Relaxed point defects in Si3O6S (P21)

Each is one defect in a periodic cell, named by the atoms that it adds and removes. Nearby atoms may have rearranged, and its site needn't be the most stable one. Unless it was free, the lattice is the bulk crystal's, which may come from another functional.

Si in place of one S atom (O48S7Si25, charge -1, atomic moments summing to 0.5 μB), loosely relaxed in r2SCAN:
80
Lattice="0 10.2073 0 -6.182 0 10.611 6.2153 0 10.63" pbc="T T T"
S 0.066 8.363 1.152
O 1.906 2.74 3.842
O -1.91 7.841 3.889
O 1.922 7.836 3.873
O -1.981 2.73 3.973
O 0 0.979 4.191
O 0.017 6.079 4.251
Si -1.576 1.224 4.374
Si 1.56 1.272 4.404
Si -1.556 6.358 4.41
Si 1.589 6.354 4.403
O -1.93 0.971 5.933
O 1.914 1.204 5.986
O -1.96 6.234 5.971
O 1.984 6.251 5.968
O -3.659 2.731 6.839
Si -3.079 1.25 7.043
Si 3.118 1.288 7.071
O 3.778 2.758 7.071
Si -3.135 6.354 7.084
Si 3.164 6.369 7.069
O -3.777 7.833 7.062
O 3.795 7.852 7.065
O 2.526 0.994 8.526
O -2.405 1.067 8.479
O -2.48 6.079 8.514
O 2.516 6.075 8.501
O 0.058 0.912 9.284
O 0.016 6.198 9.275
Si 1.565 1.219 9.788
Si -1.459 1.252 9.752
S -4.36 3.208 9.843
Si -1.523 6.359 9.762
Si 1.556 6.356 9.75
S 5.37 0.814 9.959
O -1.446 2.748 10.328
O 1.693 2.724 10.346
O -1.781 7.86 10.299
O 1.779 7.852 10.309
S -5.507 9.76 10.354
O -1.883 0.213 10.914
O 1.902 5.287 10.904
O 1.938 0.184 10.97
Si -5.845 3.876 10.964
O -1.804 5.315 10.953
S 4.939 7.028 11.006
S 5.126 2.251 11.416
Si -1.462 3.84 11.507
Si 1.556 3.832 11.511
Si -1.539 8.947 11.464
Si 1.554 8.917 11.496
O 0.002 8.879 11.961
O 0.053 3.855 12.104
O -2.446 3.474 12.718
O 2.558 3.511 12.717
O -2.494 8.627 12.711
O 2.475 8.551 12.759
O 3.8 0.178 14.105
Si -3.098 3.795 14.143
O -3.735 0.18 14.227
Si 3.131 3.827 14.176
O -3.732 5.281 14.17
O 3.831 5.279 14.178
Si -3.102 8.908 14.163
Si 3.151 8.911 14.169
O 1.888 3.818 15.208
O -1.909 8.758 15.248
O -1.936 3.664 15.264
O 1.998 8.862 15.306
Si -1.532 3.809 16.826
Si 1.589 3.826 16.803
Si -1.544 8.926 16.817
Si 1.6 8.938 16.874
O 0.031 3.496 17.007
O 0.024 8.672 17.012
O -1.932 0.204 17.303
O -1.86 5.306 17.324
O 1.919 5.288 17.389
O 1.938 0.189 17.465
S -0.251 5.657 20.435

Si in place of one S atom (O48S7Si25, charge -3, atomic moments summing to 0.5 μB), loosely relaxed in r2SCAN:
80
Lattice="0 10.2073 0 -6.182 0 10.611 6.2153 0 10.63" pbc="T T T"
Si 0.011 4.128 0.71
O -1.865 2.743 3.795
O 1.826 2.735 3.812
O -1.861 7.866 3.797
O 1.946 7.813 3.909
O -0.017 0.939 4.339
Si 1.55 1.261 4.394
O 0.046 6.104 4.376
Si -1.526 6.411 4.408
Si -1.569 1.324 4.48
Si 1.622 6.38 4.598
O 2.047 1.177 5.936
O -2.015 6.335 5.943
O -1.869 1.461 6.062
O 1.969 6.392 6.156
O 3.711 7.972 7.047
Si 3.188 1.327 7.088
Si -3.115 1.388 7.1
O 3.786 2.826 7.084
Si -3.106 6.405 7.141
O -3.818 2.833 7.194
Si 3.318 6.388 7.223
O -3.696 7.88 7.341
O -2.455 0.982 8.507
O 2.486 1.015 8.498
O -2.311 5.984 8.475
O 2.424 6.034 8.541
O 0.027 1.03 9.335
O 0.06 6.611 9.311
Si 1.572 1.24 9.795
Si -1.521 1.268 9.771
Si -1.479 6.439 9.761
Si 1.578 6.42 9.825
S -5.091 8.303 10.231
O -1.71 2.779 10.279
O -1.954 7.884 10.303
O 1.742 2.727 10.37
S -4.427 4.542 10.352
S 4.865 5.951 10.515
O 2.046 7.803 10.525
O 1.608 5.265 10.947
O -1.869 0.238 10.967
O 1.909 0.168 10.953
S 5.043 2.494 11.019
O -1.511 5.357 10.951
S 5.724 7.844 11.381
Si -1.538 3.839 11.484
Si -1.579 8.936 11.46
Si 1.468 3.787 11.553
Si 1.589 8.926 11.586
O -0.009 8.787 11.835
O -0.044 3.569 12.091
O -2.531 3.586 12.706
O 2.426 3.599 12.813
O -2.455 8.627 12.758
O 2.329 8.753 12.993
O -3.849 0.175 14.112
Si -3.147 3.778 14.164
Si 3.211 3.848 14.18
O 3.877 5.314 14.173
Si -3.143 8.932 14.173
O -3.696 5.265 14.405
Si 3.098 8.901 14.413
O 3.722 0.189 14.455
O -1.937 3.404 15.188
O -1.981 8.954 15.278
O 2.129 3.738 15.38
O 2.125 8.597 15.631
Si -1.553 3.808 16.716
O 0.006 8.618 16.833
Si -1.542 8.989 16.841
O 0.025 3.597 16.9
Si 1.603 3.891 16.906
O -2.014 5.332 16.882
O 2.044 0.335 17.152
Si 1.549 8.972 17.228
O -1.812 0.283 17.392
O 1.917 5.38 17.414
S -0.846 6 19.191
S 0.719 9.736 19.471

Si in place of one S atom (O48S7Si25, charge +3, atomic moments summing to 0.7 μB), loosely relaxed in r2SCAN:
80
Lattice="0 10.2073 0 -6.182 0 10.611 6.2153 0 10.63" pbc="T T T"
S 0.254 4.834 1.574
Si -0.014 2.875 2.481
O 1.459 2.718 3.429
O -1.445 2.836 3.524
O 1.949 7.894 3.806
O -1.864 8 3.764
O -0.01 6.196 4.234
O -0.019 0.886 4.337
Si -1.572 6.533 4.359
Si 1.555 6.467 4.422
Si 1.548 1.232 4.451
Si -1.571 1.306 4.473
O 2.021 1.626 5.903
O -2.009 1.665 5.944
O -2.03 6.374 5.88
O 1.965 6.319 5.958
Si 3.21 1.386 7.035
Si -3.153 6.4 7.047
Si 3.161 6.367 7.049
Si -3.205 1.416 7.06
O -4.109 2.747 7.123
O 4.118 2.715 7.108
O 3.86 7.817 7.058
O -3.841 7.856 7.11
O 2.531 1.09 8.438
O -2.527 1.102 8.463
O 2.571 6.044 8.504
O -2.474 6.052 8.457
O 0.016 1.181 9.137
O 0.041 6.287 9.263
Si -1.499 1.327 9.676
Si 1.534 1.323 9.673
Si -1.514 6.399 9.706
Si 1.584 6.389 9.736
O -1.852 7.883 10.245
O -1.735 2.804 10.276
O 1.796 2.792 10.289
S 5.847 4.504 10.288
O 1.933 7.865 10.289
S -5.372 0.343 10.707
O -1.8 0.243 10.827
O 1.845 0.236 10.815
O 1.884 5.335 10.931
O -1.806 5.352 10.91
S 5.253 7.71 10.9
Si -1.484 3.872 11.443
Si -1.508 8.968 11.387
Si 1.566 8.975 11.406
Si 1.553 3.855 11.465
S -5.432 8.727 11.532
S 5.536 1.444 11.699
O 0.027 8.819 11.871
O 0.03 3.764 12.026
O -2.566 3.54 12.63
O -2.494 8.749 12.646
O 2.626 3.528 12.664
O 2.546 8.793 12.674
Si -3.25 3.861 14.012
Si 3.3 3.942 14.037
O -3.913 5.295 14.137
O 3.902 5.409 14.056
Si -3.028 8.935 14.131
Si 3.098 9.001 14.151
O -3.702 0.228 14.272
O 3.682 0.327 14.314
O -1.855 8.712 15.202
O 1.96 8.715 15.249
O -2.365 3.468 15.265
O 2.436 3.565 15.311
O 0.028 3.71 16.384
Si -1.551 3.81 16.658
Si 1.6 3.854 16.699
Si -1.537 8.913 16.78
Si 1.606 8.932 16.817
O 0.031 8.775 17.052
O -2.056 0.169 17.181
O 2.088 0.201 17.224
O -1.907 5.274 17.215
O 1.919 5.315 17.287
S -0.301 6.412 20.084

O in place of one Si atom (O49S8Si23, charge +2), loosely relaxed in r2SCAN:
80
Lattice="0 10.2073 0 -6.182 0 10.611 6.2153 0 10.63" pbc="T T T"
S -0.024 3.615 0.658
S 0.161 7.955 0.715
O -1.972 2.632 3.901
O 1.88 2.684 3.882
O -1.872 7.727 3.917
O 2.056 7.747 3.959
O -0.017 0.928 4.318
Si 1.544 1.191 4.402
Si -1.594 1.173 4.452
Si -1.456 6.284 4.523
O 0.16 6.095 4.618
Si 1.76 6.3 4.583
O 2.058 1.143 5.942
O -1.983 1.082 6.013
O -2.08 6.065 6.006
O 2.488 6.117 6.032
O -3.971 2.603 6.912
O 3.802 3.058 6.868
Si 3.227 1.39 6.995
Si -3.169 1.193 7.089
Si -3.224 6.229 7.131
O -3.882 7.688 7.094
O 3.675 8.191 7.15
Si 3.273 6.643 7.319
O -2.525 1.138 8.546
O 2.638 1.351 8.473
O -2.601 5.994 8.593
O 2.462 6.234 8.609
O 0.068 1.073 9.229
O -0.061 6.131 9.316
Si -1.465 1.285 9.744
Si 1.588 1.351 9.731
Si -1.595 6.321 9.815
Si 1.439 6.416 9.837
S 4.875 7.111 10.312
O 1.669 7.917 10.34
S -5.214 9.604 10.335
O -1.615 2.767 10.36
O 1.707 2.825 10.358
O -1.754 7.833 10.352
O 1.999 0.234 10.834
O -1.856 0.199 10.869
O -1.898 5.285 11.023
O 1.853 5.376 10.99
S 4.971 1.91 11.142
Si 1.556 3.894 11.55
Si -1.497 8.961 11.485
Si 1.568 9.022 11.507
Si -1.458 3.827 11.552
O 0.034 9.021 12.017
O 0.048 3.836 12.136
O 2.625 3.566 12.698
O -2.458 8.613 12.726
O 2.554 8.617 12.72
O -2.428 3.394 12.778
O -3.846 0.115 14.128
O 3.829 0.071 14.23
Si -3.108 3.684 14.179
Si 3.234 3.819 14.155
O 4.095 5.178 14.181
Si 3.179 8.807 14.197
Si -3.075 8.907 14.169
O -3.632 5.177 14.32
O -1.688 3.191 15.132
O 1.97 3.873 15.197
O 1.997 8.7 15.306
O -1.908 8.96 15.287
O -1.453 3.605 16.527
Si 1.513 3.759 16.722
Si -1.517 9.101 16.837
O -0.06 3.016 16.912
Si 1.581 8.819 16.862
O -0.01 8.609 17.045
O -1.704 0.431 17.338
O 1.952 0.045 17.487
O 1.753 5.163 17.481
O -1.421 5.839 18.183
S -0.324 6.145 19.304
S 0.606 4.272 20.145
S -0.46 0.664 20.331

O in place of one Si atom (O49S8Si23, charge -2), loosely relaxed in r2SCAN:
80
Lattice="0 10.2073 0 -6.182 0 10.611 6.2153 0 10.63" pbc="T T T"
S 0.301 3.748 1.118
S -0.019 8.876 1.245
O 2.148 2.62 3.711
O -2 7.704 3.66
O 2.088 7.717 4.099
O 0.058 1.046 4.221
O -1.953 2.665 4.193
O 0.045 6.085 4.202
Si -1.565 6.27 4.269
Si 1.645 1.244 4.39
Si -1.507 1.169 4.54
Si 1.634 6.216 4.474
O -1.994 6.225 5.834
O 2.016 1.173 5.955
O 1.976 5.942 6.037
O -1.769 0.935 6.125
O -3.651 2.661 6.857
O 3.783 7.661 6.934
O -3.839 7.788 6.936
Si -3.112 1.146 7.009
Si -3.113 6.338 7
O 3.875 2.589 7.129
O 3.972 0.014 7.218
Si 3.129 6.211 7.174
Si 2.926 1.282 7.323
O -2.435 6.113 8.43
O -2.784 0.751 8.52
O 2.056 1.38 8.639
O 2.554 6.128 8.651
O 0.061 6.542 9.061
O -0.299 1.289 9.222
Si -1.381 6.199 9.67
Si -1.8 1.075 9.764
Si 1.532 6.649 9.843
O 1.832 8.285 10.019
Si 1.083 1.757 10.099
O 2.327 2.986 10.308
O -2.416 2.397 10.477
O -1.443 4.824 10.498
S -4.908 5 10.462
O -1.891 7.41 10.616
S -5.1 9.948 10.56
S 5.254 2.455 10.746
O -1.911 10.033 10.78
S 5.071 7.392 10.896
O 1.527 0.498 11.046
O 0.03 2.66 11.225
O 1.558 5.951 11.227
Si -1.388 3.401 11.267
O 2.285 3.815 11.415
Si 1.507 9.135 11.358
Si -1.512 8.672 11.537
O 0.039 8.716 11.939
O 2.562 8.856 12.572
O 2.873 2.917 12.712
O -2.051 3.625 12.754
O -2.388 8.521 12.881
O -3.875 0.057 14.134
Si 3.189 3.656 14.104
Si -2.906 3.768 14.106
O 3.912 5.111 14.064
Si 3.104 8.87 14.071
O -3.71 5.183 14.153
Si -3.071 8.884 14.274
O 3.85 0.069 14.363
O 1.876 8.652 15.137
O 1.928 3.77 15.152
O -1.879 3.672 15.35
O -1.949 9.105 15.411
Si 1.637 3.761 16.744
Si 1.521 8.868 16.712
Si -1.5 3.701 16.922
O 0.088 3.436 17.037
Si -1.652 8.96 16.996
O 1.941 0.163 17.107
O -0.045 8.746 17.08
O 1.971 5.211 17.378
O -1.858 5.145 17.537
S 0.022 1.158 20.125
S 0.002 6.357 20.199

O in place of one S atom (O49S7Si24, charge -2), loosely relaxed in r2SCAN:
80
Lattice="0 10.2073 0 -6.182 0 10.611 6.2153 0 10.63" pbc="T T T"
S 0.429 3.743 1.517
O 1.698 2.664 3.841
O -1.959 7.742 3.84
O -1.938 2.634 3.909
O 1.87 7.82 3.946
O -0.028 6.026 4.242
O -0.053 0.797 4.317
Si -1.61 1.141 4.426
Si 1.511 1.198 4.416
Si -1.598 6.264 4.378
Si 1.547 6.305 4.416
O -2.031 6.109 5.931
O -2.039 1 5.975
O 1.948 1.102 5.975
O 1.857 6.166 6.004
O -3.886 2.617 6.912
O 3.719 7.763 6.929
Si 3.099 6.282 7.032
Si -3.217 1.168 7.078
Si 3.133 1.158 7.078
Si -3.186 6.206 7.074
O -3.79 7.7 7.062
O 3.785 2.625 7.192
O 2.446 0.717 8.472
O -2.497 0.976 8.493
O -2.481 5.893 8.486
O 2.513 6.066 8.504
O -0.001 1.279 9.295
O 0.013 6.065 9.284
Si 1.563 1.186 9.725
Si -1.561 1.241 9.763
Si -1.541 6.208 9.754
Si 1.552 6.283 9.751
S 5.24 8.033 10.043
O 2.112 2.627 10.207
O -1.805 7.715 10.272
O 1.716 7.778 10.324
O -1.977 2.634 10.434
O -1.756 0.06 10.836
S -5.282 0.483 10.834
O 1.692 0.119 10.934
O 1.971 5.218 10.886
O -1.793 5.188 10.968
Si 1.708 3.695 11.351
Si -1.584 8.796 11.448
Si -1.462 3.705 11.529
Si 1.456 8.838 11.504
S 5.65 9.377 11.549
O 0.147 3.51 11.631
O -0.07 8.67 12.026
O -4.129 3.73 12.287
O 2.579 3.394 12.664
O 2.433 8.546 12.739
O -2.611 8.555 12.654
O -1.937 3.476 13.027
Si -3.33 3.73 13.894
Si 3.15 3.712 14.127
O 3.802 5.185 14.132
Si -3.162 8.864 14.134
O -3.785 0.137 14.185
O 3.728 0.101 14.184
O -3.73 5.306 14.194
Si 3.106 8.825 14.166
O 1.921 3.657 15.176
O -1.909 8.749 15.165
O -2.381 3.51 15.348
O 1.96 8.697 15.299
Si 1.467 3.714 16.735
O -0.108 3.448 16.794
Si -1.719 3.69 16.764
Si -1.563 8.833 16.75
Si 1.56 8.779 16.868
O -0.011 8.494 16.962
O -1.895 0.102 17.289
O -1.947 5.19 17.349
O 1.892 0.034 17.437
O 1.857 5.157 17.351
S 0.262 1.587 19.963
S 0.483 6.634 20.439
S 0.122 4.081 20.889

O in place of one S atom (O49S7Si24, charge -1, atomic moments summing to 0.6 μB), loosely relaxed in r2SCAN:
80
Lattice="0 10.2073 0 -6.182 0 10.611 6.2153 0 10.63" pbc="T T T"
S 0.336 3.447 1.591
O -1.939 7.737 3.818
O -1.924 2.628 3.896
O 1.715 2.66 3.855
O 1.864 7.828 3.921
O -0.013 6.012 4.216
O -0.037 0.795 4.313
Si -1.596 1.139 4.42
Si 1.526 1.187 4.421
Si -1.584 6.258 4.359
Si 1.556 6.315 4.409
O -2.021 6.112 5.913
O -2.034 0.997 5.966
O 1.971 1.081 5.973
O 1.868 6.188 5.996
O -3.892 2.605 6.926
Si 3.105 6.284 7.031
O 3.746 7.76 6.958
Si -3.204 1.161 7.068
Si 3.15 1.154 7.077
Si -3.164 6.203 7.058
O -3.801 7.686 7.07
O 3.804 2.623 7.174
O 2.478 0.729 8.482
O -2.505 0.961 8.494
O -2.474 5.906 8.48
O 2.528 6.059 8.507
O 0.006 1.258 9.272
O 0.024 6.084 9.294
Si -1.546 1.23 9.749
Si 1.566 1.185 9.72
Si -1.53 6.218 9.747
Si 1.565 6.282 9.755
S -5.658 6.906 10.001
S 5.234 8.111 10.114
O 2.087 2.633 10.21
O -1.82 7.718 10.268
O 1.765 7.777 10.323
O -1.962 2.635 10.4
S 6.009 3.696 10.392
O -1.76 0.062 10.836
S -5.283 0.542 10.753
O 1.705 0.119 10.928
O -1.807 5.187 10.947
O 1.975 5.215 10.894
Si 1.698 3.696 11.364
Si -1.573 8.796 11.444
Si -1.466 3.706 11.506
Si 1.469 8.837 11.498
S 5.542 9.64 11.531
O 0.135 3.529 11.666
O -0.057 8.656 12.007
O -4.296 3.789 12.289
O 2.574 3.38 12.67
O -2.601 8.557 12.65
O 2.456 8.552 12.729
O -2.035 3.452 12.961
Si -3.341 3.736 13.91
Si 3.16 3.707 14.124
O 3.815 5.18 14.112
Si -3.155 8.866 14.129
O -3.779 0.141 14.161
O 3.755 0.094 14.172
O -3.716 5.313 14.188
Si 3.121 8.822 14.163
O 1.946 3.655 15.189
O -1.916 8.747 15.174
O -2.343 3.526 15.316
O 1.981 8.697 15.299
Si -1.705 3.695 16.748
Si 1.482 3.713 16.739
O -0.095 3.454 16.804
Si -1.556 8.828 16.752
Si 1.57 8.774 16.861
O -0.002 8.488 16.966
O -1.87 0.096 17.313
O -1.944 5.187 17.345
O 1.871 5.15 17.372
O 1.893 0.026 17.453
S 0.254 1.652 19.91

S in place of one Si atom (O48S9Si23, charge +2), relaxed in r2SCAN:
80
Lattice="0 10.2073 0 -6.182 0 10.611 6.2153 0 10.63" pbc="T T T"
S 0.046 3.664 1.124
S 0.04 8.761 1.155
O 2.035 2.64 3.75
O -1.948 2.697 3.856
O -1.879 7.789 3.856
O 1.905 7.777 3.909
O 0.01 1.003 4.173
O -0.002 5.979 4.239
Si -1.559 1.233 4.414
Si 1.581 1.199 4.37
Si -1.571 6.304 4.393
Si 1.556 6.299 4.419
O 1.93 1.132 5.943
O -1.898 1.137 6.003
O 1.98 6.131 5.969
O -1.982 6.174 5.96
Si 3.126 1.232 7.029
O 3.744 2.717 6.972
Si -3.112 1.257 7.063
O -3.745 2.731 7.051
Si -3.154 6.319 7.06
Si 3.165 6.313 7.062
O -3.746 7.811 7.095
O 3.776 7.799 7.057
O 2.516 0.977 8.497
O -2.502 5.976 8.521
O 2.55 6.013 8.525
O -2.536 1.057 8.574
O 0.005 1.143 9.259
O 0.038 6.113 9.272
Si -1.502 1.132 9.75
Si 1.563 1.222 9.738
Si -1.483 6.339 9.665
Si 1.587 6.352 9.742
O 1.723 2.735 10.309
O 1.781 7.839 10.298
O -1.747 2.757 10.45
O -1.773 7.715 10.395
S -5.077 4.806 10.455
S -5.09 9.925 10.497
S 5.082 2.257 10.769
S 5.103 7.358 10.763
O -1.784 0.121 10.943
O 1.817 0.176 10.926
O -1.769 5.105 10.922
O 1.806 5.303 10.97
S -1.484 3.776 11.477
Si 1.629 3.81 11.462
Si -1.501 8.837 11.547
Si 1.569 8.894 11.509
O -0.097 3.701 11.967
O 0.033 8.763 12.016
O -2.381 3.538 12.602
O -2.504 8.528 12.734
O 2.553 8.594 12.726
O 2.406 3.462 12.777
O -3.75 5.245 14.12
O -3.755 0.103 14.165
O 3.8 0.139 14.234
Si -3.09 3.804 14.209
Si 3.124 3.784 14.203
O 3.774 5.251 14.155
Si -3.112 8.837 14.192
Si 3.171 8.867 14.191
O -1.838 3.697 15.189
O 1.942 3.7 15.291
O -1.908 8.728 15.26
O 1.996 8.732 15.297
Si -1.517 3.778 16.807
Si -1.533 8.873 16.831
Si 1.576 3.786 16.861
Si 1.608 8.879 16.862
O 0.023 3.439 17.031
O 0.036 8.613 17.043
O -1.911 0.15 17.331
O -1.85 5.258 17.326
O 1.979 0.148 17.406
O 1.877 5.267 17.422
S -0.06 1.089 20.104
S -0.018 6.233 20.088

S in place of one Si atom (O48S9Si23, charge -2), loosely relaxed in r2SCAN:
80
Lattice="0 10.2073 0 -6.182 0 10.611 6.2153 0 10.63" pbc="T T T"
S -0.078 8.292 1.042
S 0.347 2.954 1.31
O 1.948 7.836 3.75
O -1.899 2.697 3.784
O -1.983 7.815 3.964
O -0.019 6.126 4.163
O -0.04 0.908 4.323
O 1.835 2.78 4.303
Si -1.607 1.231 4.387
Si -1.576 6.334 4.447
Si 1.557 6.393 4.374
Si 1.522 1.237 4.563
O -2.103 1.166 5.911
O -1.892 6.174 6.03
O 1.813 6.441 5.979
O 1.887 0.923 6.122
O 3.756 2.705 6.879
Si 3.059 6.372 7.003
O -3.781 7.764 6.96
O 3.779 7.814 7.047
Si -3.175 1.193 7.129
Si 3.142 1.236 7.098
O -3.921 2.629 7.141
Si -3.093 6.314 7.117
O -2.433 0.78 8.465
O 2.493 6.055 8.466
O 2.666 1.126 8.619
O -2.507 6.169 8.597
O 0.122 0.765 9.234
O 0.012 6.277 9.29
Si -1.397 1.416 9.606
O -1.372 2.952 9.667
Si 1.56 6.35 9.739
Si 1.559 1.196 9.794
Si -1.502 6.512 9.801
O -1.727 8.055 10.244
O 1.855 7.824 10.318
O 1.592 2.663 10.462
S 5.218 6.817 10.605
S -5.156 9.659 10.557
S 5.216 2.203 10.693
O 1.935 5.238 10.838
O 2.066 0.156 10.937
O -1.783 0.441 10.909
S -4.641 4.476 11.033
O -1.856 5.545 11.082
Si -1.49 9.166 11.412
Si 1.47 3.854 11.515
Si 1.595 8.923 11.472
O 0.049 8.983 11.924
O -0.037 4.029 12.149
S -0.835 5.437 12.349
O -3.108 3.285 12.597
O 2.469 3.533 12.745
O 2.507 8.522 12.738
O -2.447 8.795 12.667
O 3.792 0.144 14.14
Si -3.233 3.704 14.08
Si -3.114 8.974 14.114
O -3.801 0.22 14.249
Si 3.142 3.776 14.176
O 3.773 5.261 14.241
Si 3.113 8.891 14.17
O -3.759 5.245 14.326
O -1.885 3.608 15.06
O -1.954 8.811 15.243
O 1.906 8.846 15.243
O 2.023 3.612 15.331
Si -1.6 3.795 16.628
Si -1.565 8.895 16.81
Si 1.557 8.871 16.823
O -0.028 3.614 16.943
Si 1.568 3.752 16.881
O -0.006 8.556 16.986
O -2.053 5.261 17.153
O 1.876 0.112 17.423
O -1.873 0.159 17.385
O 2 5.203 17.437
S -0.069 0.71 20.085
S 0.369 5.469 20.346

S in place of one Si atom (O48S9Si23, charge -1, atomic moments summing to 0.7 μB), loosely relaxed in r2SCAN:
80
Lattice="0 10.2073 0 -6.182 0 10.611 6.2153 0 10.63" pbc="T T T"
S 0.09 8.217 1.075
S 0.294 3.128 1.151
O -1.94 2.695 3.77
O 1.896 7.865 3.799
O -1.949 7.802 3.934
O 1.939 2.772 4.002
O -0.001 1.001 4.231
O -0.004 6.088 4.23
Si -1.582 1.239 4.367
Si 1.561 6.411 4.421
Si 1.564 1.286 4.469
Si -1.57 6.331 4.466
O -2.013 1.152 5.911
O 1.903 1.12 6.048
O -1.899 6.215 6.049
O 1.897 6.418 6.006
O 3.755 2.779 7.006
O -3.797 7.8 6.989
Si -3.118 1.2 7.102
Si 3.13 1.297 7.09
O -3.807 2.665 7.123
Si -3.118 6.347 7.111
Si 3.109 6.419 7.073
O 3.785 7.884 7.133
O -2.435 0.755 8.462
O 2.494 6.064 8.51
O 2.619 1.059 8.584
O -2.559 6.155 8.602
O 0.095 0.776 9.259
O -0.018 6.274 9.28
Si -1.435 1.367 9.639
Si 1.526 6.374 9.745
Si 1.547 1.188 9.781
O -1.463 2.898 9.769
Si -1.533 6.473 9.782
O 1.821 7.844 10.32
O -1.774 7.966 10.325
O 1.64 2.681 10.406
S -5.069 9.45 10.418
S -4.897 4.385 10.469
S 5.112 6.851 10.737
S 5.192 1.896 10.809
O -1.819 0.371 10.93
O 1.818 5.277 10.891
O 2.031 0.178 10.959
O -1.882 5.395 10.997
Si 1.469 3.831 11.493
Si 1.586 8.934 11.489
Si -1.505 9.108 11.456
O 0.039 8.937 11.952
O -0.087 3.85 12.076
S -1.079 5.053 12.308
O -2.562 3.589 12.666
O 2.526 8.532 12.731
O -2.448 8.729 12.715
O 2.428 3.559 12.753
O 3.828 0.13 14.142
Si -3.086 3.819 14.143
O -3.759 0.214 14.232
Si 3.11 3.784 14.19
Si -3.116 8.949 14.152
Si 3.139 8.882 14.169
O -3.733 5.309 14.298
O 3.77 5.254 14.271
O -1.849 3.72 15.219
O 1.928 8.827 15.24
O 1.971 3.623 15.327
O -1.972 8.763 15.286
Si -1.549 3.852 16.793
Si -1.569 8.936 16.842
Si 1.566 8.906 16.816
Si 1.598 3.758 16.902
O -0.003 8.628 17.003
O 0.011 3.575 17.071
O -1.894 0.228 17.331
O -1.943 5.338 17.296
O 1.903 0.16 17.374
O 1.983 5.234 17.421
S -0.063 0.619 20.113
S -0.024 5.587 20.12

S in place of one O atom (O47S9Si24, charge +2), loosely relaxed in r2SCAN:
80
Lattice="0 10.2073 0 -6.182 0 10.611 6.2153 0 10.63" pbc="T T T"
S -0.188 3.895 1.331
O 1.994 2.517 3.759
O -1.909 2.657 3.755
O -1.931 7.766 3.82
O 1.903 7.67 3.984
O 0.006 0.868 4.105
Si 1.588 1.062 4.298
Si -1.564 1.166 4.264
O -0.047 5.982 4.305
Si -1.613 6.297 4.411
Si 1.525 6.191 4.508
O 2.009 0.882 5.843
O -1.983 1.033 5.823
O -2.048 6.188 5.963
O 1.946 6.058 6.058
Si -3.118 1.234 6.933
Si 3.064 1.127 7.043
O 3.73 2.588 6.964
O -3.749 2.704 6.967
Si 3.15 6.202 7.13
Si -3.2 6.293 7.083
O 3.817 7.667 7.115
O -3.808 7.785 7.122
O -2.397 1.039 8.377
O 2.258 0.972 8.424
O -2.564 5.989 8.539
O 2.556 5.97 8.606
O -0.008 6.257 9.174
O -0.078 0.989 9.649
Si -1.576 1.495 9.64
Si -1.526 6.361 9.694
Si 1.538 1.237 9.815
Si 1.509 6.342 9.753
O -1.797 2.99 10.142
S -4.389 9.958 10.155
O 1.797 2.751 10.281
O 1.742 7.84 10.312
O -1.839 7.871 10.257
S 5.553 7.898 10.575
S 5.419 2.185 10.813
O 2.023 0.177 10.931
S -5.084 5 10.865
O 1.706 5.306 10.972
O -1.721 5.426 11.001
S -2.689 0.431 11.283
Si 1.515 3.795 11.487
Si -1.512 3.906 11.477
Si 1.549 8.938 11.469
Si -1.574 8.693 11.597
S -5.495 8.967 11.629
O -0.05 9.05 11.862
O -0.017 3.608 11.991
O -2.552 3.511 12.624
O 2.53 3.465 12.673
O 2.38 8.519 12.764
O -2.381 8.227 12.882
O 3.8 0.096 14.039
O -3.804 10.152 14.019
Si -3.122 3.696 14.127
Si 3.143 3.754 14.128
O -3.866 5.118 14.212
O 3.793 5.223 14.153
Si 3.12 8.843 14.157
Si -3.111 8.708 14.264
O -1.917 3.622 15.2
O 1.96 3.659 15.223
O 2.008 8.796 15.329
O -1.968 8.789 15.381
Si -1.563 3.676 16.782
Si 1.552 3.762 16.781
Si -1.559 8.817 16.947
Si 1.584 8.867 16.882
O 0.007 3.375 16.975
O 0.021 8.582 17.07
O -1.881 5.125 17.409
O 1.84 5.228 17.396
O 1.928 0.134 17.469
O -1.934 0.034 17.598
S 0.544 1.647 20.116
S 0.205 6.303 20.184
